Relaxed surfaces of MnNi23Sn8 (Amm2)

Miller indices refer to the conventional cell with roughly a = 4.2 Å, b = 10.6 Å, c = 18.2 Å. A slab's termination, or an adsorbate's site, needn't be the most stable one. Unless it was free, the lattice is the bulk crystal's, which may come from another functional.

A (001) slab (1 Mn, 23 Ni and 8 Sn atoms, net moment 3.2 μB), relaxed in RPBE with the first 16 atoms held:
32
Lattice="4.308 0 0 0 10.7869 0 0 0 22.0106" pbc="T T F"
Sn 2.154 0 5.844
Sn 2.154 5.393 5.838
Ni 2.154 2.691 6.119
Ni 2.154 8.096 6.119
Ni 0 1.416 6.687
Ni 0 3.975 6.666
Ni 0 6.812 6.666
Ni 0 9.371 6.687
Ni 2.154 1.398 8.187
Ni 2.154 3.974 8.179
Ni 2.154 6.813 8.179
Ni 2.154 9.389 8.187
Ni 0 2.699 8.896
Ni 0 8.088 8.896
Sn 0 0 8.991
Sn 0 5.393 8.951
Sn 2.154 2.697 10.531
Ni 2.154 5.393 10.548
Sn 2.154 8.09 10.531
Ni 2.154 0 10.68
Ni 0 1.339 11.306
Ni 0 4.066 11.258
Ni 0 6.721 11.258
Ni 0 9.448 11.306
Ni 2.154 4.136 12.782
Ni 2.154 6.651 12.782
Ni 2.154 1.358 12.87
Ni 2.154 9.429 12.87
Ni 0 5.393 13.319
Mn 0 0 13.398
Sn 0 2.811 13.683
Sn 0 7.975 13.683

A (001) slab (1 Mn, 23 Ni and 8 Sn atoms, net moment 3.3 μB), relaxed in RPBE with the first 16 atoms held:
32
Lattice="4.308 0 0 0 10.7869 0 0 0 22.0106" pbc="T T F"
Sn 0 2.804 5.819
Sn 0 7.983 5.819
Mn 0 0 6.109
Ni 0 5.393 6.126
Ni 2.154 1.357 6.655
Ni 2.154 4.135 6.712
Ni 2.154 6.652 6.712
Ni 2.154 9.43 6.655
Ni 0 1.331 8.205
Ni 0 4.11 8.204
Ni 0 6.677 8.204
Ni 0 9.456 8.205
Ni 2.154 0 8.858
Ni 2.154 5.393 8.944
Sn 2.154 2.705 8.988
Sn 2.154 8.082 8.988
Sn 0 0 10.532
Ni 0 2.706 10.621
Sn 0 5.393 10.567
Ni 0 8.081 10.621
Ni 2.154 1.364 11.281
Ni 2.154 4.025 11.305
Ni 2.154 6.762 11.305
Ni 2.154 9.423 11.281
Ni 0 1.418 12.819
Ni 0 3.976 12.845
Ni 0 6.811 12.845
Ni 0 9.369 12.819
Ni 2.154 2.691 13.335
Ni 2.154 8.096 13.335
Sn 2.154 0 13.648
Sn 2.154 5.393 13.671

A (001) slab with C added as an adsorbate (1 C, 2 Mn, 46 Ni and 16 Sn atoms, net moment 8.4 μB), relaxed in RPBE with the first 32 atoms held:
65
Lattice="8.6159 0 0 0 10.7869 0 0 0 22.0106" pbc="T T F"
Sn 0 2.804 5.819
Sn 4.308 2.804 5.819
Sn 0 7.983 5.819
Sn 4.308 7.983 5.819
Mn 0 0 6.109
Mn 4.308 0 6.109
Ni 0 5.393 6.126
Ni 4.308 5.393 6.126
Ni 2.154 1.357 6.655
Ni 6.462 1.357 6.655
Ni 2.154 4.135 6.712
Ni 6.462 4.135 6.712
Ni 2.154 6.652 6.712
Ni 6.462 6.652 6.712
Ni 2.154 9.43 6.655
Ni 6.462 9.43 6.655
Ni 0 1.331 8.205
Ni 4.308 1.331 8.205
Ni 0 4.11 8.204
Ni 4.308 4.11 8.204
Ni 0 6.677 8.204
Ni 4.308 6.677 8.204
Ni 0 9.456 8.205
Ni 4.308 9.456 8.205
Ni 2.154 0 8.858
Ni 6.462 0 8.858
Ni 2.154 5.393 8.944
Ni 6.462 5.393 8.944
Sn 2.154 2.705 8.988
Sn 6.462 2.705 8.988
Sn 2.154 8.082 8.988
Sn 6.462 8.082 8.988
Sn 0 0.006 10.512
Sn 0 5.376 10.548
Sn 4.308 10.773 10.529
Ni 4.308 2.704 10.621
Sn 4.308 5.402 10.563
Ni 0 8.074 10.569
Ni 4.308 8.079 10.597
Ni 0 2.698 11.135
Ni 2.188 1.333 11.273
Ni 6.428 1.333 11.273
Ni 2.189 4.051 11.3
Ni 6.427 4.051 11.3
Ni 2.145 6.771 11.309
Ni 6.471 6.771 11.309
Ni 2.146 9.41 11.287
Ni 6.47 9.41 11.287
Ni 4.308 1.452 12.822
Ni 4.308 6.846 12.818
Ni 0 6.885 12.803
Ni 0 9.278 12.775
Ni 4.308 9.33 12.793
Ni 4.308 3.935 12.85
Ni 0 0.897 13.025
C 0 2.686 13.11
Ni 0 4.477 13.064
Ni 1.877 2.684 13.314
Ni 6.739 2.684 13.314
Ni 2.149 8.093 13.365
Ni 6.467 8.093 13.365
Sn 2.283 5.452 13.716
Sn 6.333 5.452 13.716
Sn 2.285 10.724 13.7
Sn 6.331 10.724 13.7

A (001) slab with C added as an adsorbate (1 C, 2 Mn, 46 Ni and 16 Sn atoms, net moment 6.3 μB), relaxed in RPBE with the first 32 atoms held:
65
Lattice="8.6159 0 0 0 10.7869 0 0 0 22.0106" pbc="T T F"
Sn 2.154 0 5.844
Sn 6.462 0 5.844
Sn 2.154 5.393 5.838
Sn 6.462 5.393 5.838
Ni 2.154 2.691 6.119
Ni 6.462 2.691 6.119
Ni 2.154 8.096 6.119
Ni 6.462 8.096 6.119
Ni 0 1.416 6.687
Ni 4.308 1.416 6.687
Ni 0 3.975 6.666
Ni 4.308 3.975 6.666
Ni 0 6.812 6.666
Ni 4.308 6.812 6.666
Ni 0 9.371 6.687
Ni 4.308 9.371 6.687
Ni 2.154 1.398 8.187
Ni 6.462 1.398 8.187
Ni 2.154 3.974 8.179
Ni 6.462 3.974 8.179
Ni 2.154 6.813 8.179
Ni 6.462 6.813 8.179
Ni 2.154 9.389 8.187
Ni 6.462 9.389 8.187
Ni 0 2.699 8.896
Ni 4.308 2.699 8.896
Ni 0 8.088 8.896
Ni 4.308 8.088 8.896
Sn 0 0 8.991
Sn 4.308 0 8.991
Sn 0 5.393 8.951
Sn 4.308 5.393 8.951
Sn 2.156 2.698 10.527
Sn 6.452 2.721 10.527
Ni 2.148 5.393 10.545
Sn 2.156 8.089 10.527
Sn 6.452 8.066 10.527
Ni 6.463 0 10.62
Ni 6.465 5.393 10.555
Ni 2.161 0 10.677
Ni 4.309 1.342 11.328
Ni 8.597 1.342 11.348
Ni 0 4.061 11.281
Ni 4.304 4.073 11.265
Ni 0 6.726 11.281
Ni 4.304 6.714 11.265
Ni 4.309 9.445 11.328
Ni 8.597 9.445 11.348
C 7.517 0 12.253
Ni 2.153 4.143 12.775
Ni 6.465 4.131 12.794
Ni 2.153 6.644 12.775
Ni 6.465 6.656 12.794
Ni 2.18 1.391 12.877
Ni 6.443 1.388 12.921
Ni 2.18 9.396 12.877
Ni 6.443 9.399 12.921
Ni 4.318 5.393 13.329
Ni 8.611 5.393 13.338
Mn 4.234 0 13.444
Mn 0.26 0 13.646
Sn 4.291 2.838 13.713
Sn 4.291 7.948 13.713
Sn 0.025 2.831 13.768
Sn 0.025 7.955 13.768

A (001) slab (2 Mn, 46 Ni and 16 Sn atoms, net moment 6.7 μB), relaxed in RPBE with the first 32 atoms held:
64
Lattice="8.6159 0 0 0 10.7869 0 0 0 22.0106" pbc="T T F"
Sn 0 2.804 5.819
Sn 4.308 2.804 5.819
Sn 0 7.983 5.819
Sn 4.308 7.983 5.819
Mn 0 0 6.109
Mn 4.308 0 6.109
Ni 0 5.393 6.126
Ni 4.308 5.393 6.126
Ni 2.154 1.357 6.655
Ni 6.462 1.357 6.655
Ni 2.154 4.135 6.712
Ni 6.462 4.135 6.712
Ni 2.154 6.652 6.712
Ni 6.462 6.652 6.712
Ni 2.154 9.43 6.655
Ni 6.462 9.43 6.655
Ni 0 1.331 8.205
Ni 4.308 1.331 8.205
Ni 0 4.11 8.204
Ni 4.308 4.11 8.204
Ni 0 6.677 8.204
Ni 4.308 6.677 8.204
Ni 0 9.456 8.205
Ni 4.308 9.456 8.205
Ni 2.154 0 8.858
Ni 6.462 0 8.858
Ni 2.154 5.393 8.944
Ni 6.462 5.393 8.944
Sn 2.154 2.705 8.988
Sn 6.462 2.705 8.988
Sn 2.154 8.082 8.988
Sn 6.462 8.082 8.988
Sn 0 0.001 10.531
Sn 4.308 -0.001 10.533
Ni 0 2.705 10.626
Ni 4.308 2.706 10.622
Sn 0 5.392 10.566
Sn 4.308 5.393 10.567
Ni 0 8.08 10.622
Ni 4.308 8.081 10.622
Ni 2.154 1.368 11.282
Ni 6.462 1.368 11.282
Ni 2.154 4.019 11.305
Ni 6.462 4.019 11.305
Ni 2.155 6.764 11.304
Ni 6.461 6.764 11.304
Ni 2.154 9.421 11.28
Ni 6.461 9.421 11.28
Ni 0 1.415 12.818
Ni 4.308 1.417 12.819
Ni 0 3.977 12.846
Ni 4.308 3.976 12.847
Ni 0 6.812 12.843
Ni 4.308 6.812 12.848
Ni 0 9.367 12.816
Ni 4.308 9.368 12.821
Ni 2.154 2.69 13.346
Ni 6.462 2.69 13.346
Ni 2.153 8.095 13.338
Ni 6.463 8.095 13.338
Sn 2.154 10.784 13.641
Sn 6.461 10.784 13.641
Sn 2.154 5.395 13.662
Sn 6.461 5.395 13.662

A (001) slab with O added as an adsorbate (2 Mn, 46 Ni, 1 O and 16 Sn atoms, net moment 6.2 μB), relaxed in RPBE with the first 32 atoms held:
65
Lattice="8.6159 0 0 0 10.7869 0 0 0 22.0106" pbc="T T F"
Sn 2.154 0 5.844
Sn 6.462 0 5.844
Sn 2.154 5.393 5.838
Sn 6.462 5.393 5.838
Ni 2.154 2.691 6.119
Ni 6.462 2.691 6.119
Ni 2.154 8.096 6.119
Ni 6.462 8.096 6.119
Ni 0 1.416 6.687
Ni 4.308 1.416 6.687
Ni 0 3.975 6.666
Ni 4.308 3.975 6.666
Ni 0 6.812 6.666
Ni 4.308 6.812 6.666
Ni 0 9.371 6.687
Ni 4.308 9.371 6.687
Ni 2.154 1.398 8.187
Ni 6.462 1.398 8.187
Ni 2.154 3.974 8.179
Ni 6.462 3.974 8.179
Ni 2.154 6.813 8.179
Ni 6.462 6.813 8.179
Ni 2.154 9.389 8.187
Ni 6.462 9.389 8.187
Ni 0 2.699 8.896
Ni 4.308 2.699 8.896
Ni 0 8.088 8.896
Ni 4.308 8.088 8.896
Sn 0 0 8.991
Sn 4.308 0 8.991
Sn 0 5.393 8.951
Sn 4.308 5.393 8.951
Sn 2.154 2.688 10.513
Sn 6.462 2.678 10.538
Ni 2.154 5.393 10.54
Ni 6.462 5.393 10.521
Sn 2.154 8.099 10.513
Sn 6.462 8.109 10.538
Ni 2.154 0 10.673
Ni 6.462 0 10.668
Ni 0.001 4.064 11.243
Ni 4.307 4.064 11.243
Ni 0.001 6.723 11.243
Ni 4.307 6.723 11.243
Ni 4.313 1.314 11.352
Ni 8.611 1.314 11.352
Ni 4.313 9.473 11.352
Ni 8.611 9.473 11.352
Ni 6.462 4.168 12.734
Ni 6.462 6.619 12.734
Ni 2.154 4.155 12.758
Ni 2.154 6.632 12.758
Ni 6.462 1.282 12.891
Ni 2.154 1.608 12.897
Ni 2.154 9.179 12.897
Ni 6.462 9.505 12.891
Ni 0.012 5.393 13.303
Ni 4.296 5.393 13.303
Mn 0.202 0 13.499
Mn 4.106 0 13.499
Sn 4.402 2.847 13.686
Sn 8.522 2.847 13.686
Sn 4.402 7.94 13.686
Sn 8.522 7.94 13.686
O 2.154 0 14.016
